Relaxed structures: In0.375Ga0.625As0.125Sb0.875/Al0.4375Ga0.5625As0.125Sb0.875 on AlAs0.25Sb0.75(001)

Each layer is strained to the substrate's lattice, and an alloy is one quasirandom cell.

Bulk In0.375Ga0.625As0.125Sb0.875, strained in its (001) plane (2 As, 10 Ga, 6 In and 14 Sb atoms), relaxed in r2SCAN+rVV10:
32
Lattice="8.5419 0 0 0 8.5419 0 0 0 12.7519" pbc="T T T"
Ga 4.374 4.321 0.932
In 8.441 4.321 0.926
In 4.365 8.489 0.93
In 8.44 8.48 0.928
Sb 2.235 4.294 2.465
As 6.303 4.296 2.479
Sb 2.132 8.529 2.574
As 6.4 8.525 2.586
Ga 6.367 2.168 3.887
Ga 6.365 6.381 3.887
Ga 2.166 2.174 4.031
Ga 2.165 6.375 4.04
Sb 8.504 6.317 5.428
Sb 8.508 2.234 5.464
Sb 4.3 6.407 5.536
Sb 4.298 2.134 5.573
Ga 4.284 4.297 7.093
Ga 8.527 4.303 7.084
Ga 4.286 8.514 7.103
In 8.533 8.522 7.102
Sb 2.135 4.347 8.627
Sb 6.407 4.351 8.628
Sb 2.239 8.462 8.745
Sb 6.308 8.457 8.743
In 6.369 2.172 10.318
Ga 2.176 6.364 10.34
Ga 6.375 6.364 10.304
In 2.182 2.173 10.367
Sb 8.52 6.399 11.818
Sb 4.305 6.304 11.936
Sb 8.518 2.129 12.018
Sb 4.308 2.235 12.137

Bulk Al0.4375Ga0.5625As0.125Sb0.875, strained in its (001) plane (7 Al, 2 As, 9 Ga and 14 Sb atoms), relaxed in r2SCAN+rVV10:
32
Lattice="8.5419 0 0 0 8.5419 0 0 0 12.2122" pbc="T T T"
Al 4.267 0.11 0.672
Ga 4.195 4.198 0.757
Ga 0.089 4.27 0.829
Al 8.541 8.54 0.765
As 2.158 4.251 2.24
Sb 2.158 0.012 2.272
Sb 6.381 0.002 2.275
Sb 6.395 4.26 2.262
Al 2.14 2.249 3.721
Al 2.15 6.286 3.696
Al 6.407 2.138 3.828
Ga 6.385 6.392 3.803
Sb 0.029 2.158 5.326
Sb 4.247 2.152 5.334
Sb 0.013 6.378 5.314
Sb 4.251 6.387 5.322
Al 0.011 0.009 6.876
Ga 4.271 4.275 6.873
Ga 8.537 4.259 6.898
Ga 4.255 8.535 6.858
Sb 2.156 0.015 8.432
Sb 6.38 0.017 8.437
Sb 2.151 4.255 8.413
Sb 6.385 4.254 8.42
Ga 2.142 6.396 9.913
Ga 6.397 6.383 9.944
Al 2.249 2.144 10.019
Ga 6.308 2.161 10.025
Sb 0.007 2.158 11.468
As 4.263 2.169 11.482
Sb 0.018 6.382 11.458
Sb 4.252 6.391 11.466

A superlattice of the two layers (12 Al, 7 As, 27 Ga, 9 In and 41 Sb atoms), relaxed in r2SCAN:
96
Lattice="8.5419 0 0 0 8.5419 0 0 0 37.4462" pbc="T T T"
In 4.336 0.005 0.917
Ga 4.38 4.269 0.929
In 8.435 4.286 0.945
In 8.467 8.528 0.9
As 6.403 0.007 2.547
Sb 2.239 4.27 2.468
As 6.296 4.267 2.487
Sb 2.127 0.008 2.589
Ga 6.366 2.156 3.901
Ga 6.362 6.39 3.863
Ga 2.165 6.371 4.027
Ga 2.161 2.178 4.06
Sb 8.501 6.322 5.42
Sb 8.502 2.235 5.487
Sb 4.3 6.409 5.529
Sb 4.299 2.132 5.589
Ga 4.285 4.301 7.1
Ga 8.52 4.313 7.093
Ga 4.283 8.509 7.112
In 8.531 8.518 7.117
Sb 2.133 4.347 8.639
Sb 6.402 4.352 8.643
Sb 2.241 8.464 8.761
Sb 6.302 8.457 8.757
In 6.364 2.172 10.34
Ga 6.367 6.364 10.318
In 2.185 2.174 10.393
Ga 2.176 6.366 10.352
Sb 8.515 6.404 11.823
Sb 8.514 2.117 12.041
Sb 4.304 6.299 11.96
Sb 4.311 2.242 12.176
Ga 4.372 4.331 13.732
In 8.442 4.327 13.677
In 4.374 8.482 13.708
In 8.428 8.466 13.709
Sb 2.211 4.308 15.245
As 6.325 4.306 15.257
Sb 2.132 8.511 15.338
As 6.399 8.514 15.389
Ga 6.379 2.184 16.662
Ga 6.382 6.361 16.709
Ga 2.144 2.166 16.771
Ga 2.149 6.38 16.838
Sb 4.281 2.164 18.297
Sb 8.518 2.186 18.256
Sb 4.287 6.38 18.332
Sb 8.517 6.358 18.291
Al 4.291 0.007 19.831
Al 8.517 0.006 19.773
Ga 0.062 4.266 19.893
Ga 4.203 4.268 19.903
Sb 2.116 0.002 21.337
As 2.129 4.268 21.33
Sb 6.407 4.27 21.387
Sb 6.422 8.534 21.389
Al 2.133 2.247 22.796
Al 2.12 6.294 22.798
Al 6.41 2.136 22.932
Ga 6.42 6.394 22.932
Sb 0.035 2.158 24.426
Sb 4.24 2.151 24.422
Sb 4.248 6.391 24.406
Sb 0.024 6.382 24.456
Al 0.016 0.02 25.993
Ga -0.001 4.25 26.013
Ga 4.27 4.277 25.972
Ga 4.255 8.536 25.953
Sb 2.162 0.019 27.539
Sb 6.379 0.017 27.543
Sb 2.154 4.251 27.527
Sb 6.386 4.253 27.533
Ga 2.142 6.399 29.021
Al 2.249 2.14 29.132
Ga 6.312 2.155 29.141
Ga 6.402 6.386 29.063
Sb 0.016 2.145 30.596
As 4.259 2.164 30.589
Sb 0.027 6.393 30.586
Sb 4.247 6.393 30.577
Al 4.258 0.113 31.995
Ga 4.194 4.193 32.073
Al 0.016 8.54 32.137
Ga 0.106 4.27 32.157
Sb 6.359 0.007 33.601
As 2.171 4.249 33.581
Sb 6.397 4.255 33.56
Sb 2.189 0.015 33.65
Al 6.392 2.15 35.144
Al 2.164 2.268 35.099
Al 2.184 6.268 35.063
Ga 6.356 6.38 35.103
Sb 0.005 2.161 36.625
Sb 8.529 6.38 36.57
Sb 4.283 2.243 36.714
Sb 4.285 6.305 36.711
